Relaxed surfaces of Mn3N14Fe10Au3 (R-3m)

Miller indices refer to the conventional cell with roughly a = 3.0 Å, c = 123.1 Å. A slab's termination, or an adsorbate's site, needn't be the most stable one. Unless it was free, the lattice is the bulk crystal's, which may come from another functional.

A (0001) slab (6 Au, 20 Fe, 6 Mn and 28 N atoms), relaxed in r2SCAN with the first 32 atoms held:
60
Lattice="3.0293 0 0 0 5.2439 0 0 0 53.217" pbc="T T F"
N 1.515 1.213 6.041
N 0 3.835 6.041
Fe 0 0.304 6.549
Fe 1.515 2.926 6.549
N 0 0.233 8.472
N 1.515 2.855 8.472
Fe 0 1.96 9.17
Fe 1.515 4.582 9.17
N 0 1.913 11.101
N 1.515 4.535 11.101
Fe 1.515 1.028 11.813
Fe 0 3.65 11.813
N 1.515 0.989 13.739
N 0 3.611 13.739
Fe 0 0.103 14.449
Fe 1.515 2.725 14.449
N 0 0.128 16.376
N 1.515 2.75 16.376
Mn 0 1.906 17.298
Mn 1.515 4.528 17.298
N 1.515 1.021 18.486
N 0 3.643 18.486
Fe 0 0.092 19.671
Fe 1.515 2.714 19.671
N 0 1.774 20.927
N 1.515 4.396 20.927
Mn 1.515 0.904 22.052
Mn 0 3.526 22.052
N 0 0.034 23.178
N 1.515 2.656 23.178
Fe 0 1.717 24.433
Fe 1.515 4.338 24.433
N 1.515 0.791 25.615
N 0 3.413 25.615
Mn 1.515 2.527 26.807
Mn 0 5.149 26.807
N 0 1.684 27.727
N 1.515 4.306 27.727
Fe 0 1.713 29.656
Fe 1.515 4.335 29.656
N 1.515 0.828 30.365
N 0 3.45 30.365
Fe 1.515 0.79 32.29
Fe 0 3.412 32.29
N 1.515 2.528 33.003
N 0 5.15 33.003
Fe 1.515 2.49 34.932
Fe 0 5.112 34.932
N 0 1.603 35.633
N 1.515 4.225 35.633
Fe 0 1.551 37.571
Fe 1.515 4.173 37.571
N 1.515 0.647 38.213
N 0 3.269 38.213
Au 1.515 0.648 40.379
Au 0 3.27 40.378
Au 0 1.511 42.614
Au 1.515 4.133 42.614
Au 1.515 2.382 44.884
Au 0 5.003 44.884

A (0001) slab with CO2H added as an adsorbate (12 Au, 1 C, 40 Fe, 1 H, 12 Mn, 56 N and 2 O atoms, net moment 0.4 μB), relaxed in r2SCAN with the first 56 atoms held:
124
Lattice="3.0293 5.2439 0 -3.0293 5.2439 0 0 0 53.217" pbc="T T F"
Au 0 4.974 5.834
Au -1.515 7.596 5.834
Au 1.515 7.596 5.834
Au 0 10.218 5.834
Au 0 1.483 8.105
Au -1.515 4.105 8.105
Au 1.515 4.105 8.105
Au 0 6.727 8.105
Au 0 3.243 10.342
Au -1.515 5.865 10.342
Au 1.515 5.865 10.342
Au 0 8.487 10.342
N 0 3.253 12.502
N -1.515 5.875 12.502
N 1.515 5.875 12.502
N 0 8.497 12.502
Fe 0 1.538 13.142
Fe -1.515 4.16 13.142
Fe 1.515 4.16 13.142
Fe 0 6.782 13.142
N 0 1.59 15.083
N -1.515 4.212 15.083
N 1.515 4.212 15.083
N 0 6.834 15.083
Fe 0 5.099 15.783
Fe -1.515 7.721 15.783
Fe 1.515 7.721 15.783
Fe 0 10.343 15.783
N 0 5.139 17.713
N -1.515 7.761 17.713
N 1.515 7.761 17.713
N 0 10.383 17.713
Fe 0 3.402 18.425
Fe -1.515 6.024 18.425
Fe 1.515 6.024 18.425
Fe 0 8.646 18.425
N 0 3.441 20.352
N -1.515 6.063 20.352
N 1.515 6.063 20.352
N 0 8.685 20.352
Fe 0 1.705 21.061
Fe -1.515 4.327 21.061
Fe 1.515 4.327 21.061
Fe 0 6.949 21.061
N 0 1.68 22.989
N -1.515 4.302 22.989
N 1.515 4.302 22.989
N 0 6.924 22.989
Mn 0 5.146 23.911
Mn -1.515 7.768 23.911
Mn 1.515 7.768 23.911
Mn 0 10.39 23.911
N 0 3.409 25.099
N -1.515 6.031 25.099
N 1.515 6.031 25.099
N 0 8.653 25.099
Fe 0.087 1.694 26.291
Fe -1.428 4.316 26.291
Fe 1.417 4.392 26.286
Fe -0.099 7.014 26.286
N -0.006 0.044 27.543
N -1.521 2.666 27.544
N 1.5 2.666 27.556
N -0.015 5.288 27.556
Mn -0.019 3.526 28.69
Mn -1.533 6.149 28.689
Mn 1.515 6.17 28.663
Mn 0.001 8.793 28.664
N -0.013 1.784 29.806
N -1.529 4.405 29.807
N 1.513 4.415 29.796
N -0.001 7.035 29.796
Fe 0.084 5.308 31.073
Fe 2.915 5.386 31.064
Fe -1.431 7.929 31.073
Fe 1.402 8.006 31.063
N -0.012 3.644 32.232
N -1.525 6.267 32.232
N 1.489 6.302 32.267
N -0.025 8.925 32.267
Mn -0.017 1.937 33.435
Mn -1.531 4.559 33.435
Mn 1.498 4.545 33.454
Mn -0.017 7.167 33.454
N -0.015 0.156 34.362
N -1.53 2.778 34.361
N 1.495 2.769 34.365
N -0.02 5.391 34.365
Fe -0.014 0.122 36.292
Fe -1.53 2.745 36.291
Fe 1.499 2.742 36.296
Fe -0.017 5.365 36.296
N -0.015 3.628 37.001
N -1.53 6.251 37.006
N 1.499 6.252 36.997
N -0.016 8.874 37
Fe -0.018 3.663 38.929
Fe -1.527 6.285 38.934
Fe 1.498 6.291 38.924
Fe -0.011 8.907 38.928
N -0.016 1.927 39.635
N -1.529 4.552 39.645
N 1.501 4.553 39.624
N -0.012 7.172 39.646
Fe -0.03 1.968 41.569
Fe -1.528 4.579 41.58
Fe 1.501 4.6 41.55
Fe 0.004 7.217 41.575
N 1.496 2.865 42.229
N -0.014 0.237 42.265
N -1.523 2.87 42.312
N -0.014 5.471 42.262
Fe 1.512 2.882 44.142
Fe -0.022 0.308 44.187
Fe -0.024 5.553 44.198
Fe -1.592 2.906 44.285
N -1.562 6.439 44.712
N 1.505 6.416 44.719
N -0.106 9.124 44.683
N 0.035 3.798 44.981
C -0.097 3.747 46.4
H 1.771 4.131 46.569
O -1.168 3.49 46.895
O 0.985 3.985 47.124

A (0001) slab (12 Au, 40 Fe, 12 Mn and 56 N atoms), relaxed in r2SCAN with the first 56 atoms held:
120
Lattice="3.0293 5.2439 0 -3.0293 5.2439 0 0 0 53.217" pbc="T T F"
Au 0 4.974 5.834
Au -1.515 7.596 5.834
Au 1.515 7.596 5.834
Au 0 10.218 5.834
Au 0 1.483 8.105
Au -1.515 4.105 8.105
Au 1.515 4.105 8.105
Au 0 6.727 8.105
Au 0 3.243 10.342
Au -1.515 5.865 10.342
Au 1.515 5.865 10.342
Au 0 8.487 10.342
N 0 3.253 12.502
N -1.515 5.875 12.502
N 1.515 5.875 12.502
N 0 8.497 12.502
Fe 0 1.538 13.142
Fe -1.515 4.16 13.142
Fe 1.515 4.16 13.142
Fe 0 6.782 13.142
N 0 1.59 15.083
N -1.515 4.212 15.083
N 1.515 4.212 15.083
N 0 6.834 15.083
Fe 0 5.099 15.783
Fe -1.515 7.721 15.783
Fe 1.515 7.721 15.783
Fe 0 10.343 15.783
N 0 5.139 17.713
N -1.515 7.761 17.713
N 1.515 7.761 17.713
N 0 10.383 17.713
Fe 0 3.402 18.425
Fe -1.515 6.024 18.425
Fe 1.515 6.024 18.425
Fe 0 8.646 18.425
N 0 3.441 20.352
N -1.515 6.063 20.352
N 1.515 6.063 20.352
N 0 8.685 20.352
Fe 0 1.705 21.061
Fe -1.515 4.327 21.061
Fe 1.515 4.327 21.061
Fe 0 6.949 21.061
N 0 1.68 22.989
N -1.515 4.302 22.989
N 1.515 4.302 22.989
N 0 6.924 22.989
Mn 0 5.146 23.911
Mn -1.515 7.768 23.911
Mn 1.515 7.768 23.911
Mn 0 10.39 23.911
N 0 3.409 25.099
N -1.515 6.031 25.099
N 1.515 6.031 25.099
N 0 8.653 25.099
Fe 0.085 1.697 26.292
Fe -1.43 4.32 26.291
Fe 1.409 4.397 26.289
Fe -0.106 7.019 26.289
N -0.012 0.054 27.545
N -1.527 2.676 27.545
N 1.493 2.676 27.559
N -0.021 5.297 27.559
Mn -0.027 3.539 28.693
Mn -1.541 6.16 28.693
Mn 1.509 6.181 28.665
Mn -0.005 8.803 28.665
N -0.022 1.796 29.808
N -1.536 4.417 29.807
N 1.505 4.427 29.8
N -0.01 7.049 29.799
Fe 0.078 5.33 31.076
Fe 2.898 5.414 31.07
Fe -1.435 7.952 31.076
Fe 1.388 8.032 31.068
N -0.022 3.676 32.236
N -1.538 6.298 32.236
N 1.477 6.335 32.271
N -0.037 8.957 32.27
Mn -0.028 1.969 33.439
Mn -1.542 4.591 33.439
Mn 1.486 4.575 33.458
Mn -0.029 7.198 33.459
N -0.026 0.188 34.365
N -1.541 2.81 34.366
N 1.483 2.801 34.369
N -0.031 5.423 34.369
Fe -0.028 0.16 36.298
Fe -1.543 2.782 36.298
Fe 1.485 2.781 36.302
Fe -0.029 5.403 36.302
N -0.029 3.669 37.007
N -1.543 6.291 37.006
N 1.485 6.291 37.004
N -0.029 8.913 37.004
Fe -0.029 3.709 38.937
Fe -1.543 6.331 38.937
Fe 1.485 6.331 38.935
Fe -0.029 8.952 38.935
N -0.029 1.973 39.641
N -1.544 4.595 39.644
N 1.486 4.595 39.641
N -0.029 7.218 39.644
Fe -0.03 2.018 41.574
Fe -1.543 4.645 41.577
Fe 1.485 4.641 41.574
Fe -0.028 7.267 41.577
N -0.031 0.292 42.276
N -1.542 2.916 42.272
N 1.484 2.914 42.275
N -0.027 5.539 42.271
Fe -0.03 0.358 44.195
Fe -1.543 2.985 44.2
Fe 1.485 2.98 44.195
Fe -0.029 5.606 44.201
N -0.019 3.887 44.705
N -1.554 6.515 44.705
N 1.495 6.509 44.707
N -0.038 9.135 44.707

A (0001) slab with CO2H added as an adsorbate (12 Au, 1 C, 40 Fe, 1 H, 12 Mn, 56 N and 2 O atoms), relaxed in r2SCAN with the first 64 atoms held:
124
Lattice="3.0293 5.2439 0 -3.0293 5.2439 0 0 0 53.217" pbc="T T F"
N 0 3.835 6.041
N -1.515 6.457 6.041
N 1.515 6.457 6.041
N 0 9.079 6.041
Fe 0 0.304 6.549
Fe -1.515 2.926 6.549
Fe 1.515 2.926 6.549
Fe 0 5.548 6.549
N 0 0.233 8.472
N -1.515 2.855 8.472
N 1.515 2.855 8.472
N 0 5.476 8.472
Fe 0 1.96 9.17
Fe -1.515 4.582 9.17
Fe 1.515 4.582 9.17
Fe 0 7.204 9.17
N 0 1.913 11.101
N -1.515 4.535 11.101
N 1.515 4.535 11.101
N 0 7.157 11.101
Fe 0 3.65 11.813
Fe -1.515 6.272 11.813
Fe 1.515 6.272 11.813
Fe 0 8.894 11.813
N 0 3.611 13.739
N -1.515 6.233 13.739
N 1.515 6.233 13.739
N 0 8.855 13.739
Fe 0 0.103 14.449
Fe -1.515 2.725 14.449
Fe 1.515 2.725 14.449
Fe 0 5.347 14.449
N 0 0.128 16.376
N -1.515 2.75 16.376
N 1.515 2.75 16.376
N 0 5.372 16.376
Mn 0 1.906 17.298
Mn -1.515 4.528 17.298
Mn 1.515 4.528 17.298
Mn 0 7.15 17.298
N 0 3.643 18.486
N -1.515 6.265 18.486
N 1.515 6.265 18.486
N 0 8.887 18.486
Fe 0 0.092 19.671
Fe -1.515 2.714 19.671
Fe 1.515 2.714 19.671
Fe 0 5.336 19.671
N 0 1.774 20.927
N -1.515 4.396 20.927
N 1.515 4.396 20.927
N 0 7.018 20.927
Mn 0 3.526 22.052
Mn -1.515 6.148 22.052
Mn 1.515 6.148 22.052
Mn 0 8.77 22.052
N 0 0.034 23.178
N -1.515 2.656 23.178
N 1.515 2.656 23.178
N 0 5.278 23.178
Fe 0 1.717 24.433
Fe -1.515 4.338 24.433
Fe 1.515 4.338 24.433
Fe 0 6.96 24.433
N -0.001 3.41 25.615
N -1.516 6.032 25.615
N 1.514 6.032 25.615
N -0.001 8.654 25.615
Mn -0.001 5.145 26.808
Mn -1.516 7.766 26.808
Mn 1.513 7.766 26.808
Mn -0.002 10.388 26.808
N -0.002 1.678 27.728
N -1.516 4.3 27.728
N 1.513 4.3 27.728
N -0.002 6.922 27.728
Fe -0.003 1.7 29.656
Fe -1.518 4.322 29.656
Fe 1.511 4.322 29.656
Fe -0.003 6.944 29.656
N -0.003 3.437 30.365
N -1.518 6.059 30.365
N 1.511 6.059 30.366
N -0.003 8.681 30.365
Fe -0.005 3.397 32.29
Fe -1.519 6.019 32.291
Fe 1.51 6.019 32.291
Fe -0.005 8.641 32.29
N -0.005 5.135 33.003
N -1.52 7.757 33.002
N 1.51 7.756 33.003
N -0.005 10.378 33.003
Fe -0.008 5.095 34.931
Fe -1.522 7.717 34.93
Fe 1.509 7.719 34.932
Fe -0.005 10.339 34.932
N -0.007 1.587 35.631
N -1.521 4.209 35.636
N 1.508 4.209 35.629
N -0.006 6.831 35.629
Fe -0.005 1.534 37.57
Fe 1.504 4.149 37.566
Fe -1.516 4.158 37.575
Fe -0.012 6.775 37.566
N -0.009 3.248 38.214
N -1.523 5.871 38.215
N 1.507 5.872 38.2
N -0.003 8.497 38.206
Au 0.019 3.219 40.393
Au -1.523 5.885 40.393
Au 1.505 5.857 40.356
Au -0.014 8.475 40.354
Au -0.063 1.453 42.645
Au -1.525 4.107 42.581
Au 1.532 4.106 42.592
Au 0.003 6.755 42.59
Au 0.016 5 44.779
Au -1.556 7.583 44.811
Au 1.488 7.604 44.87
Au -0.019 10.208 44.873
O 1.342 7.94 47.055
O 0.185 9.902 47.059
C 0.767 8.922 47.583
H 0.773 8.924 48.686

A (0001) slab with CO2H added as an adsorbate (12 Au, 1 C, 40 Fe, 1 H, 12 Mn, 56 N and 2 O atoms), relaxed in r2SCAN with the first 64 atoms held:
124
Lattice="3.0293 5.2439 0 -3.0293 5.2439 0 0 0 53.217" pbc="T T F"
N 0 3.835 6.041
N -1.515 6.457 6.041
N 1.515 6.457 6.041
N 0 9.079 6.041
Fe 0 0.304 6.549
Fe -1.515 2.926 6.549
Fe 1.515 2.926 6.549
Fe 0 5.548 6.549
N 0 0.233 8.472
N -1.515 2.855 8.472
N 1.515 2.855 8.472
N 0 5.476 8.472
Fe 0 1.96 9.17
Fe -1.515 4.582 9.17
Fe 1.515 4.582 9.17
Fe 0 7.204 9.17
N 0 1.913 11.101
N -1.515 4.535 11.101
N 1.515 4.535 11.101
N 0 7.157 11.101
Fe 0 3.65 11.813
Fe -1.515 6.272 11.813
Fe 1.515 6.272 11.813
Fe 0 8.894 11.813
N 0 3.611 13.739
N -1.515 6.233 13.739
N 1.515 6.233 13.739
N 0 8.855 13.739
Fe 0 0.103 14.449
Fe -1.515 2.725 14.449
Fe 1.515 2.725 14.449
Fe 0 5.347 14.449
N 0 0.128 16.376
N -1.515 2.75 16.376
N 1.515 2.75 16.376
N 0 5.372 16.376
Mn 0 1.906 17.298
Mn -1.515 4.528 17.298
Mn 1.515 4.528 17.298
Mn 0 7.15 17.298
N 0 3.643 18.486
N -1.515 6.265 18.486
N 1.515 6.265 18.486
N 0 8.887 18.486
Fe 0 0.092 19.671
Fe -1.515 2.714 19.671
Fe 1.515 2.714 19.671
Fe 0 5.336 19.671
N 0 1.774 20.927
N -1.515 4.396 20.927
N 1.515 4.396 20.927
N 0 7.018 20.927
Mn 0 3.526 22.052
Mn -1.515 6.148 22.052
Mn 1.515 6.148 22.052
Mn 0 8.77 22.052
N 0 0.034 23.178
N -1.515 2.656 23.178
N 1.515 2.656 23.178
N 0 5.278 23.178
Fe 0 1.717 24.433
Fe -1.515 4.338 24.433
Fe 1.515 4.338 24.433
Fe 0 6.96 24.433
N 0 3.412 25.616
N -1.515 6.034 25.616
N 1.515 6.034 25.616
N 0 8.655 25.616
Mn 0 5.146 26.808
Mn -1.515 7.768 26.808
Mn 1.515 7.768 26.808
Mn 0 10.39 26.808
N 0 1.681 27.729
N -1.515 4.303 27.729
N 1.515 4.303 27.729
N 0 6.925 27.729
Fe 0 1.704 29.658
Fe -1.515 4.326 29.658
Fe 1.515 4.326 29.657
Fe 0 6.948 29.658
N 0 3.441 30.367
N -1.515 6.063 30.367
N 1.515 6.063 30.367
N 0 8.685 30.367
Fe 0 3.403 32.293
Fe -1.515 6.025 32.293
Fe 1.515 6.024 32.293
Fe 0 8.647 32.293
N 0 5.14 33.005
N -1.515 7.762 33.005
N 1.515 7.762 33.005
N 0 10.384 33.005
Fe 0 5.101 34.934
Fe -1.515 7.723 34.935
Fe 1.515 7.722 34.933
Fe 0 10.345 34.934
N 0 1.592 35.635
N -1.515 4.214 35.634
N 1.515 4.214 35.634
N 0 6.836 35.635
Fe -0.003 1.535 37.574
Fe -1.515 4.157 37.571
Fe 1.515 4.159 37.573
Fe 0.003 6.779 37.574
N -0.001 3.254 38.214
N -1.515 5.877 38.215
N 1.515 5.873 38.212
N 0.001 8.498 38.214
Au 0.017 3.256 40.38
Au -1.515 5.849 40.363
Au 1.515 5.843 40.397
Au -0.017 8.5 40.38
Au 0.034 1.482 42.593
Au -1.515 4.106 42.603
Au -0.034 6.726 42.593
Au 1.515 4.098 42.652
Au 1.515 7.548 44.782
Au 0.044 4.961 44.857
Au -1.515 7.651 44.881
Au -0.044 10.205 44.857
O -1.515 5.065 46.813
O -1.515 7.313 47.08
C -1.515 6.13 47.489
H -1.515 6.01 48.585

A (0001) slab (12 Au, 40 Fe, 12 Mn and 56 N atoms), relaxed in r2SCAN with the first 64 atoms held:
120
Lattice="3.0293 5.2439 0 -3.0293 5.2439 0 0 0 53.217" pbc="T T F"
N 0 3.835 6.041
N -1.515 6.457 6.041
N 1.515 6.457 6.041
N 0 9.079 6.041
Fe 0 0.304 6.549
Fe -1.515 2.926 6.549
Fe 1.515 2.926 6.549
Fe 0 5.548 6.549
N 0 0.233 8.472
N -1.515 2.855 8.472
N 1.515 2.855 8.472
N 0 5.476 8.472
Fe 0 1.96 9.17
Fe -1.515 4.582 9.17
Fe 1.515 4.582 9.17
Fe 0 7.204 9.17
N 0 1.913 11.101
N -1.515 4.535 11.101
N 1.515 4.535 11.101
N 0 7.157 11.101
Fe 0 3.65 11.813
Fe -1.515 6.272 11.813
Fe 1.515 6.272 11.813
Fe 0 8.894 11.813
N 0 3.611 13.739
N -1.515 6.233 13.739
N 1.515 6.233 13.739
N 0 8.855 13.739
Fe 0 0.103 14.449
Fe -1.515 2.725 14.449
Fe 1.515 2.725 14.449
Fe 0 5.347 14.449
N 0 0.128 16.376
N -1.515 2.75 16.376
N 1.515 2.75 16.376
N 0 5.372 16.376
Mn 0 1.906 17.298
Mn -1.515 4.528 17.298
Mn 1.515 4.528 17.298
Mn 0 7.15 17.298
N 0 3.643 18.486
N -1.515 6.265 18.486
N 1.515 6.265 18.486
N 0 8.887 18.486
Fe 0 0.092 19.671
Fe -1.515 2.714 19.671
Fe 1.515 2.714 19.671
Fe 0 5.336 19.671
N 0 1.774 20.927
N -1.515 4.396 20.927
N 1.515 4.396 20.927
N 0 7.018 20.927
Mn 0 3.526 22.052
Mn -1.515 6.148 22.052
Mn 1.515 6.148 22.052
Mn 0 8.77 22.052
N 0 0.034 23.178
N -1.515 2.656 23.178
N 1.515 2.656 23.178
N 0 5.278 23.178
Fe 0 1.717 24.433
Fe -1.515 4.338 24.433
Fe 1.515 4.338 24.433
Fe 0 6.96 24.433
N -0.001 3.411 25.615
N -1.516 6.033 25.615
N 1.514 6.033 25.615
N -0.001 8.655 25.615
Mn -0.001 5.146 26.808
Mn -1.516 7.768 26.808
Mn 1.513 7.768 26.808
Mn -0.001 10.39 26.808
N -0.001 1.68 27.729
N -1.516 4.302 27.729
N 1.513 4.302 27.729
N -0.001 6.924 27.729
Fe -0.003 1.703 29.658
Fe -1.517 4.325 29.657
Fe 1.512 4.325 29.658
Fe -0.003 6.947 29.658
N -0.003 3.439 30.367
N -1.517 6.061 30.367
N 1.512 6.061 30.367
N -0.003 8.683 30.366
Fe -0.004 3.4 32.293
Fe -1.519 6.022 32.293
Fe 1.511 6.022 32.293
Fe -0.004 8.644 32.293
N -0.004 5.137 33.005
N -1.519 7.76 33.005
N 1.51 7.759 33.005
N -0.004 10.381 33.005
Fe -0.005 5.097 34.934
Fe -1.52 7.72 34.934
Fe 1.509 7.72 34.934
Fe -0.005 10.342 34.934
N -0.006 1.589 35.634
N -1.52 4.211 35.635
N 1.509 4.211 35.634
N -0.005 6.833 35.634
Fe -0.007 1.531 37.572
Fe -1.521 4.153 37.572
Fe 1.508 4.153 37.572
Fe -0.007 6.775 37.572
N -0.007 3.25 38.211
N -1.522 5.872 38.211
N 1.508 5.872 38.211
N -0.007 8.494 38.211
Au -0.01 3.231 40.379
Au -1.524 5.852 40.379
Au 1.507 5.853 40.379
Au -0.009 8.474 40.379
Au -0.012 1.477 42.612
Au -1.523 4.101 42.61
Au 1.504 4.099 42.611
Au -0.011 6.722 42.611
Au -0.008 4.975 44.872
Au -1.528 7.593 44.873
Au 1.504 7.598 44.872
Au -0.008 10.214 44.872
